Relaxed structures from a DFT study of Co on Ru's site at the top of the slip by [001] on (110) in RuAl (Pm-3m)

They can include metastable forms and reference structures, such as a clean host or a free molecule. Learned potentials proposed many of the starting structures, and made any amorphous part.

A guest at one site (Al60CoRu59, net moment 4.5 μB), relaxed in r2SCAN with the slip held:
120
Lattice="0 8.4377 0 -8.9495 0 0 -1.4916 0 21.4073" pbc="T T T"
Al -7.476 0 1.044
Al -4.475 0 1.03
Al -1.474 0 1.044
Ru -5.972 2.108 1.048
Ru -2.977 2.108 1.048
Al -7.466 4.219 1.019
Al -4.475 4.219 1.02
Al -1.484 4.219 1.019
Ru -5.972 6.33 1.048
Ru -2.977 6.33 1.048
Ru -8.949 2.094 1.056
Ru -8.949 6.343 1.056
Co -8.95 0 3.124
Ru -5.989 0 3.122
Ru -2.96 0 3.122
Ru -8.949 4.219 3.125
Ru -5.97 4.219 3.121
Ru -2.979 4.219 3.121
Al -7.477 2.091 3.157
Al -4.475 2.105 3.158
Al -1.473 2.091 3.157
Al -7.477 6.347 3.157
Al -4.475 6.333 3.158
Al -1.473 6.347 3.157
Al -7.474 0 5.204
Al -4.475 0 5.216
Al -1.475 0 5.205
Al -7.462 4.219 5.227
Al -4.475 4.219 5.225
Al -1.487 4.219 5.227
Ru -8.949 2.096 5.251
Ru -5.973 2.107 5.26
Ru -2.978 2.107 5.26
Ru -8.949 6.342 5.251
Ru -5.973 6.33 5.26
Ru -2.978 6.33 5.26
Ru -8.949 0 7.329
Ru -5.967 0 7.327
Ru -2.981 0 7.327
Ru -8.949 4.219 7.336
Ru -5.965 4.219 7.334
Ru -2.983 4.219 7.334
Al -7.461 2.11 7.379
Al -4.476 2.11 7.377
Al -1.489 2.11 7.379
Al -7.461 6.327 7.379
Al -4.476 6.328 7.377
Al -1.489 6.327 7.379
Al -7.458 0 9.298
Al -4.474 0 9.296
Al -1.491 0 9.299
Al -7.457 4.219 9.302
Al -4.474 4.219 9.302
Al -1.491 4.219 9.303
Ru -8.95 2.109 9.61
Ru -5.967 2.108 9.609
Ru -2.984 2.108 9.61
Ru -8.95 6.328 9.61
Ru -5.967 6.33 9.609
Ru -2.984 6.329 9.61
Ru -7.457 0 11.744
Ru -4.474 0 11.743
Ru -1.491 0 11.745
Ru -7.457 4.219 11.746
Ru -4.475 4.219 11.746
Ru -1.493 4.219 11.746
Al -8.95 2.11 12.055
Al -5.967 2.109 12.054
Al -2.984 2.109 12.054
Al -8.95 6.328 12.055
Al -5.967 6.329 12.054
Al -2.984 6.329 12.054
Al -8.948 0 13.975
Al -5.965 0 13.976
Al -2.984 0 13.975
Ru -7.458 2.109 14.024
Ru -4.476 2.109 14.024
Ru -1.492 2.109 14.025
Al -8.948 4.219 13.974
Al -5.965 4.219 13.975
Al -2.984 4.219 13.975
Ru -7.458 6.329 14.024
Ru -4.476 6.329 14.024
Ru -1.492 6.328 14.025
Ru -7.458 0 16.098
Ru -4.475 0 16.098
Ru -1.491 0 16.097
Al -8.949 2.11 16.137
Al -5.966 2.109 16.137
Al -2.985 2.11 16.137
Ru -7.457 4.219 16.095
Ru -4.475 4.219 16.096
Ru -1.492 4.219 16.093
Al -8.949 6.328 16.137
Al -5.966 6.329 16.137
Al -2.985 6.328 16.137
Al -8.95 0 18.21
Al -5.966 0 18.212
Al -2.982 0 18.21
Ru -7.457 2.109 18.246
Ru -4.475 2.109 18.246
Ru -1.492 2.109 18.242
Al -8.95 4.219 18.204
Al -5.966 4.219 18.206
Al -2.982 4.219 18.204
Ru -7.457 6.329 18.246
Ru -4.475 6.329 18.246
Ru -1.492 6.328 18.242
Ru -7.461 0 20.333
Ru -4.473 0 20.333
Ru -1.492 0 20.331
Ru -7.459 4.219 20.324
Ru -4.475 4.219 20.324
Ru -1.492 4.219 20.32
Al -8.953 2.109 20.35
Al -5.966 2.109 20.353
Al -2.979 2.11 20.35
Al -8.953 6.328 20.35
Al -5.966 6.328 20.353
Al -2.979 6.328 20.35

A guest at one site (Al60CoRu59, net moment 4.6 μB), relaxed in r2SCAN with the slip held:
120
Lattice="0 8.4377 0 -8.9495 0 0 -1.4916 0 21.4073" pbc="T T T"
Al -7.46 0 1.02
Al -4.475 0.001 1.016
Al -1.491 0 1.021
Ru -8.95 2.109 1.045
Ru -5.967 2.109 1.042
Ru -2.982 2.109 1.042
Al -7.46 4.219 1.02
Al -4.475 4.218 1.016
Al -1.491 4.219 1.021
Ru -8.949 6.328 1.041
Ru -5.965 6.328 1.041
Ru -2.983 6.328 1.041
Ru -5.965 0 3.122
Ru -2.986 0.001 3.123
Ru -8.948 4.22 3.126
Ru -5.965 4.219 3.122
Ru -2.986 4.218 3.123
Ru -8.948 8.436 3.126
Al -7.459 2.109 3.164
Al -4.476 2.109 3.159
Al -1.489 2.109 3.165
Al -7.457 6.328 3.158
Al -4.475 6.328 3.162
Al -1.493 6.328 3.16
Al -7.451 0.002 5.228
Al -1.495 0.001 5.225
Al -7.451 4.217 5.228
Al -4.477 4.221 5.234
Al -1.495 4.218 5.225
Al -4.477 8.435 5.234
Ru -8.947 2.109 5.285
Ru -5.964 2.109 5.272
Ru -2.989 2.109 5.267
Ru -8.947 6.328 5.266
Ru -5.969 6.328 5.27
Ru -2.983 6.328 5.271
Ru -8.948 0.008 7.34
Ru -5.971 0.003 7.347
Ru -8.948 4.211 7.34
Ru -5.971 4.216 7.347
Ru -2.976 4.222 7.34
Ru -2.976 8.435 7.34
Al -7.449 2.109 7.407
Al -4.471 2.109 7.392
Al -1.512 2.109 7.384
Al -7.458 6.328 7.397
Al -4.479 6.328 7.392
Al -1.488 6.328 7.394
Al -7.463 0.02 9.317
Al -7.463 4.199 9.317
Al -4.468 4.227 9.304
Al -1.488 4.22 9.307
Al -4.468 8.43 9.304
Al -1.488 8.436 9.307
Co -9.007 2.109 9.529
Ru -5.943 2.109 9.621
Ru -2.969 2.109 9.628
Ru -8.94 6.328 9.62
Ru -5.974 6.328 9.623
Ru -2.977 6.328 9.618
Ru -4.475 0.004 11.742
Ru -4.475 4.215 11.742
Ru -1.515 4.224 11.75
Ru -1.515 8.432 11.75
Ru -7.43 4.236 11.763
Ru -7.43 8.421 11.763
Al -8.947 2.109 11.982
Al -5.963 2.109 12.054
Al -2.994 2.109 12.06
Al -8.954 6.328 12.06
Al -5.956 6.328 12.067
Al -2.992 6.328 12.062
Al -8.949 0 13.954
Al -5.964 0.001 13.979
Al -2.983 0.004 13.977
Ru -7.468 2.109 14.003
Ru -4.477 2.109 14.028
Ru -1.481 2.109 14.002
Al -8.949 4.219 13.954
Al -5.964 4.218 13.979
Al -2.983 4.215 13.977
Ru -7.46 6.328 14.03
Ru -4.473 6.328 14.035
Ru -1.494 6.328 14.028
Ru -7.462 0.001 16.09
Ru -4.475 0.003 16.095
Ru -1.487 0 16.088
Al -8.951 2.109 16.123
Al -5.975 2.109 16.128
Al -2.974 2.109 16.125
Ru -7.462 4.218 16.09
Ru -4.475 4.216 16.095
Ru -1.487 4.219 16.088
Al -8.95 6.328 16.136
Al -5.968 6.328 16.138
Al -2.982 6.328 16.141
Al -5.968 0.001 18.202
Al -2.98 0 18.201
Ru -7.461 2.109 18.237
Ru -4.475 2.109 18.235
Ru -1.49 2.109 18.236
Al -8.95 4.22 18.203
Al -5.968 4.218 18.202
Al -2.98 4.218 18.201
Ru -7.458 6.328 18.24
Ru -4.475 6.328 18.241
Ru -1.491 6.328 18.24
Al -8.95 8.437 18.203
Ru -7.459 0.001 20.32
Ru -4.474 0 20.32
Ru -1.492 0 20.321
Al -8.951 2.109 20.345
Al -5.966 2.109 20.342
Al -2.982 2.109 20.342
Ru -7.459 4.218 20.32
Ru -4.474 4.218 20.32
Ru -1.492 4.219 20.321
Al -8.949 6.328 20.344
Al -5.966 6.328 20.344
Al -2.982 6.328 20.344

A guest at one site (Al60CoRu59, net moment 5.3 μB), relaxed in r2SCAN with the slip held:
120
Lattice="0 8.4377 0 -8.9495 0 0 -1.4916 0 21.4073" pbc="T T T"
Al -7.461 0 1.024
Al -4.475 0 1.023
Al -1.489 0 1.024
Ru -8.949 2.11 1.043
Ru -5.966 2.109 1.046
Ru -2.983 2.109 1.046
Al -7.461 4.219 1.024
Al -4.475 4.219 1.022
Al -1.489 4.219 1.024
Ru -8.949 6.327 1.043
Ru -5.966 6.328 1.046
Ru -2.983 6.329 1.046
Ru -8.95 0 3.134
Ru -5.967 0 3.129
Ru -2.983 0 3.128
Ru -8.95 4.219 3.131
Ru -5.966 4.219 3.125
Ru -2.983 4.219 3.126
Al -7.461 2.11 3.166
Al -4.475 2.11 3.167
Al -1.489 2.11 3.166
Al -7.461 6.328 3.166
Al -4.475 6.328 3.167
Al -1.489 6.328 3.166
Al -7.469 0 5.241
Al -4.474 0 5.233
Al -1.481 0 5.24
Al -7.463 4.219 5.232
Al -4.475 4.219 5.229
Al -1.486 4.219 5.232
Ru -8.949 2.092 5.29
Ru -5.972 2.107 5.276
Ru -2.978 2.107 5.276
Ru -8.949 6.346 5.29
Ru -5.972 6.331 5.276
Ru -2.978 6.331 5.276
Co -8.949 0 7.335
Ru -5.992 0 7.338
Ru -2.956 0 7.338
Ru -8.949 4.219 7.347
Ru -5.967 4.219 7.338
Ru -2.981 4.219 7.338
Al -7.471 2.101 7.388
Al -4.476 2.107 7.387
Al -1.479 2.102 7.388
Al -7.471 6.336 7.388
Al -4.476 6.331 7.387
Al -1.479 6.336 7.388
Al -7.488 0 9.278
Al -4.474 0 9.297
Al -1.461 0 9.278
Al -7.455 4.219 9.309
Al -4.474 4.219 9.303
Al -1.494 4.219 9.309
Ru -8.95 2.092 9.599
Ru -5.972 2.103 9.604
Ru -2.978 2.103 9.604
Ru -8.95 6.346 9.599
Ru -5.972 6.335 9.604
Ru -2.978 6.335 9.604
Ru -7.46 0 11.728
Ru -4.474 0 11.741
Ru -1.491 0 11.729
Ru -4.473 4.219 11.742
Ru -7.457 4.219 11.753
Ru -1.49 4.219 11.753
Al -8.95 2.11 12.048
Al -5.967 2.108 12.049
Al -2.983 2.108 12.049
Al -8.95 6.328 12.048
Al -5.967 6.329 12.049
Al -2.983 6.329 12.049
Al -8.949 0 13.965
Al -5.968 0 13.967
Al -2.981 0 13.968
Ru -7.459 2.109 14.018
Ru -4.475 2.108 14.018
Ru -1.492 2.109 14.018
Al -8.949 4.219 13.977
Al -5.964 4.219 13.973
Al -2.984 4.219 13.974
Ru -7.459 6.329 14.018
Ru -4.475 6.329 14.018
Ru -1.492 6.329 14.018
Ru -7.458 0 16.089
Ru -4.475 0 16.09
Ru -1.491 0 16.09
Al -8.949 2.11 16.132
Al -5.966 2.109 16.132
Al -2.984 2.109 16.131
Ru -7.457 4.219 16.093
Ru -4.475 4.219 16.093
Ru -1.492 4.219 16.094
Al -8.949 6.328 16.132
Al -5.966 6.329 16.132
Al -2.984 6.329 16.131
Al -8.948 0 18.202
Al -5.966 0 18.203
Al -2.984 0 18.202
Ru -7.458 2.109 18.24
Ru -4.475 2.109 18.24
Ru -1.492 2.109 18.239
Al -8.949 4.219 18.203
Al -5.966 4.219 18.205
Al -2.984 4.219 18.203
Ru -7.458 6.328 18.24
Ru -4.475 6.329 18.24
Ru -1.492 6.329 18.239
Ru -7.459 0 20.324
Ru -4.475 0 20.324
Ru -1.492 0 20.322
Al -8.949 2.109 20.345
Al -5.966 2.109 20.346
Al -2.983 2.109 20.346
Ru -7.459 4.219 20.324
Ru -4.474 4.219 20.325
Ru -1.492 4.219 20.321
Al -8.949 6.328 20.345
Al -5.966 6.328 20.346
Al -2.983 6.328 20.346

A guest at one site (Al60CoRu59, net moment 4.6 μB), relaxed in r2SCAN with the slip held:
120
Lattice="0 8.4377 0 -8.9495 0 0 -1.4916 0 21.4073" pbc="T T T"
Al -7.463 -0.001 1.025
Al -4.475 0 1.028
Al -7.463 4.22 1.025
Al -4.475 4.219 1.028
Al -1.487 4.22 1.025
Ru -8.949 6.328 1.042
Ru -5.966 6.328 1.043
Ru -2.983 6.328 1.043
Al -1.487 8.437 1.025
Ru -8.949 2.109 1.05
Ru -5.968 2.109 1.051
Ru -2.98 2.109 1.051
Ru -8.95 0.014 3.142
Ru -5.972 0.002 3.128
Ru -2.977 0.003 3.128
Ru -8.95 4.204 3.142
Ru -5.972 4.216 3.128
Ru -2.977 4.216 3.128
Al -7.474 2.109 3.182
Al -4.475 2.109 3.17
Al -1.475 2.109 3.183
Al -7.464 6.328 3.159
Al -4.475 6.328 3.16
Al -1.486 6.328 3.158
Al -7.473 0.016 5.228
Al -4.474 0.004 5.225
Al -1.476 0.017 5.229
Al -7.473 4.202 5.228
Al -4.474 4.215 5.225
Al -1.476 4.202 5.229
Co -8.949 2.109 5.272
Ru -5.99 2.109 5.269
Ru -2.96 2.109 5.269
Ru -8.95 6.328 5.267
Ru -5.97 6.328 5.266
Ru -2.98 6.328 5.266
Ru -8.949 0.024 7.322
Ru -5.97 0.001 7.331
Ru -2.979 0.001 7.331
Ru -8.949 4.195 7.322
Ru -5.97 4.218 7.331
Ru -2.979 4.218 7.331
Al -7.47 2.109 7.365
Al -4.475 2.109 7.379
Al -1.481 2.109 7.365
Al -7.465 6.328 7.379
Al -4.476 6.328 7.382
Al -1.486 6.328 7.38
Al -7.458 0.001 9.298
Al -1.491 0.001 9.298
Al -7.458 4.217 9.298
Al -4.474 4.22 9.298
Al -1.491 4.217 9.298
Al -4.474 8.437 9.298
Ru -8.95 2.109 9.601
Ru -5.966 2.109 9.606
Ru -2.984 2.109 9.607
Ru -8.95 6.328 9.606
Ru -5.969 6.328 9.609
Ru -2.982 6.328 9.609
Ru -4.474 0 11.744
Ru -7.457 4.22 11.742
Ru -4.474 4.219 11.744
Ru -1.492 4.22 11.743
Ru -7.457 8.436 11.742
Ru -1.492 8.437 11.743
Al -8.95 2.109 12.049
Al -5.967 2.109 12.051
Al -2.984 2.109 12.052
Al -8.95 6.328 12.053
Al -5.966 6.328 12.053
Al -2.984 6.328 12.053
Al -8.948 0 13.972
Al -5.966 0 13.973
Al -2.983 0 13.973
Ru -7.459 2.109 14.02
Ru -4.476 2.109 14.021
Ru -1.492 2.109 14.021
Al -8.948 4.219 13.972
Al -5.966 4.219 13.973
Al -2.983 4.219 13.973
Ru -7.458 6.328 14.022
Ru -4.476 6.328 14.022
Ru -1.492 6.328 14.023
Ru -7.457 0 16.093
Ru -4.475 0 16.094
Ru -1.491 0 16.094
Al -8.948 2.109 16.134
Al -5.967 2.109 16.135
Al -2.984 2.109 16.134
Ru -7.457 4.219 16.093
Ru -4.475 4.218 16.094
Ru -1.491 4.219 16.094
Al -8.949 6.328 16.134
Al -5.967 6.328 16.135
Al -2.985 6.328 16.134
Al -8.948 0 18.205
Al -5.966 0 18.206
Al -2.984 0 18.205
Ru -7.458 2.109 18.244
Ru -4.475 2.109 18.244
Ru -1.492 2.109 18.242
Al -8.948 4.219 18.205
Al -5.966 4.219 18.206
Al -2.984 4.219 18.205
Ru -7.458 6.328 18.242
Ru -4.475 6.328 18.243
Ru -1.492 6.328 18.24
Ru -7.458 0.001 20.327
Ru -4.475 0.001 20.327
Ru -1.492 0 20.322
Ru -7.458 4.218 20.327
Ru -4.475 4.218 20.327
Ru -1.492 4.219 20.322
Al -8.95 6.328 20.346
Al -5.966 6.328 20.347
Al -2.982 6.328 20.346
Al -8.951 2.109 20.35
Al -5.966 2.109 20.352
Al -2.981 2.109 20.351

A guest at one site (Al60CoRu59, net moment 5.3 μB), relaxed in r2SCAN with the slip held:
120
Lattice="0 8.4377 0 -8.9495 0 0 -1.4916 0 21.4073" pbc="T T T"
Al -7.476 0.018 1.019
Al -4.475 0.004 1.018
Al -1.474 0.017 1.019
Co -8.95 2.109 1.038
Ru -5.989 2.109 1.041
Ru -2.96 2.109 1.041
Al -7.476 4.201 1.019
Al -4.475 4.215 1.018
Al -1.474 4.202 1.019
Ru -8.949 6.328 1.039
Ru -5.97 6.328 1.042
Ru -2.979 6.328 1.041
Ru -8.949 0.016 3.107
Ru -5.972 0.002 3.114
Ru -2.977 0.002 3.115
Al -7.475 2.109 3.135
Al -4.475 2.109 3.149
Al -1.475 2.109 3.136
Ru -8.949 4.203 3.107
Ru -5.972 4.217 3.114
Ru -2.977 4.217 3.115
Al -7.465 6.328 3.157
Al -4.474 6.328 3.157
Al -1.484 6.328 3.158
Al -7.461 0 5.221
Al -4.475 0 5.218
Al -1.488 0 5.221
Al -7.461 4.219 5.221
Al -4.475 4.219 5.218
Al -1.488 4.219 5.221
Ru -8.949 2.109 5.257
Ru -5.969 2.109 5.258
Ru -2.982 2.109 5.258
Ru -8.949 6.328 5.266
Ru -5.967 6.328 5.265
Ru -2.983 6.328 5.266
Ru -8.949 0 7.335
Ru -5.966 0.001 7.332
Ru -2.983 0.001 7.332
Ru -8.949 4.219 7.335
Ru -5.966 4.218 7.332
Ru -2.983 4.218 7.332
Al -7.46 2.109 7.38
Al -4.476 2.109 7.379
Al -1.49 2.109 7.38
Al -7.46 6.328 7.384
Al -4.476 6.328 7.384
Al -1.491 6.328 7.384
Al -7.457 0 9.303
Al -4.474 0 9.302
Al -1.491 0 9.303
Al -7.457 4.219 9.303
Al -4.474 4.219 9.302
Al -1.491 4.219 9.303
Ru -8.95 2.109 9.612
Ru -5.967 2.109 9.611
Ru -2.984 2.109 9.611
Ru -8.95 6.328 9.613
Ru -5.967 6.328 9.612
Ru -2.983 6.328 9.612
Ru -7.457 0 11.748
Ru -4.474 0 11.747
Ru -1.492 0 11.747
Ru -7.457 4.219 11.748
Ru -4.474 4.219 11.747
Ru -1.492 4.219 11.747
Al -8.95 2.109 12.057
Al -5.967 2.109 12.057
Al -2.984 2.109 12.056
Al -8.95 6.328 12.057
Al -5.967 6.328 12.057
Al -2.984 6.328 12.056
Al -8.948 0 13.977
Al -5.965 0 13.978
Al -2.983 0 13.977
Ru -7.459 2.109 14.027
Ru -4.476 2.109 14.027
Ru -1.492 2.109 14.027
Al -8.948 4.219 13.977
Al -5.965 4.219 13.978
Al -2.983 4.219 13.977
Ru -7.458 6.328 14.026
Ru -4.475 6.328 14.026
Ru -1.492 6.328 14.025
Ru -7.457 0.001 16.099
Ru -4.475 0.001 16.1
Ru -1.492 0 16.096
Al -8.951 2.109 16.141
Al -5.966 2.109 16.142
Al -2.983 2.109 16.141
Ru -7.457 4.218 16.099
Ru -4.475 4.218 16.1
Ru -1.492 4.219 16.096
Al -8.95 6.328 16.137
Al -5.966 6.328 16.138
Al -2.983 6.328 16.137
Al -8.953 -0.001 18.209
Al -5.966 0 18.212
Al -2.979 -0.001 18.209
Ru -1.492 2.109 18.25
Al -8.953 4.22 18.209
Al -5.966 4.219 18.212
Al -2.979 4.219 18.209
Ru -7.458 6.328 18.243
Ru -4.475 6.328 18.243
Ru -1.492 6.328 18.24
Ru -7.46 2.109 18.25
Ru -4.473 2.109 18.251
Ru -7.465 0.002 20.328
Ru -4.469 0.002 20.328
Ru -1.492 0.013 20.337
Ru -7.465 4.217 20.328
Ru -4.469 4.217 20.328
Ru -1.492 4.206 20.337
Al -8.955 6.328 20.344
Al -5.966 6.328 20.346
Al -2.977 6.328 20.344
Al -8.966 2.109 20.366
Al -5.966 2.109 20.354
Al -2.966 2.109 20.366
